Relaxed structures from a DFT study of gaseous AlCl2(AsH3); name: (arsine)dichloroaluminium

They can include metastable forms and fragments. An ion may have rearranged or come apart. Learned potentials proposed many of the starting structures.

The neutral form of AlCl2(AsH3) (1 Al, 1 As, 2 Cl and 3 H atoms, doublet), relaxed in ωB97X-D3(BJ):
7
pbc="F F F"
Al -0.669 -1.578 0.442
Cl 0.542 -1.531 2.202
Cl 0.286 -2.416 -1.275
As -0.163 0.875 -0.208
H -0.556 1.981 0.727
H -0.723 1.439 -1.482
H 1.282 1.231 -0.406

The cation of AlCl2(AsH3) (1 Al, 1 As, 2 Cl and 3 H atoms, charge +1, singlet), relaxed in ωB97X-D3(BJ):
7
pbc="F F F"
Al 0.368 -1.386 0.324
Cl 0.57 -1.67 2.325
Cl 0.573 -2.478 -1.377
As -0.27 0.949 -0.211
H -0.868 1.716 0.919
H -1.253 1.081 -1.325
H 0.881 1.789 -0.653

The anion of AlCl2(AsH3) (1 Al, 1 As, 2 Cl and 3 H atoms, charge -1, singlet), relaxed in ωB97X-D3(BJ):
7
pbc="F F F"
Al -1.152 -2.226 0.53
Cl 0.286 -1.212 2.006
Cl 0.333 -2.476 -1.184
As -0.342 1.082 -0.359
H -0.04 1.943 0.853
H -0.169 2.265 -1.32
H 1.084 0.623 -0.526
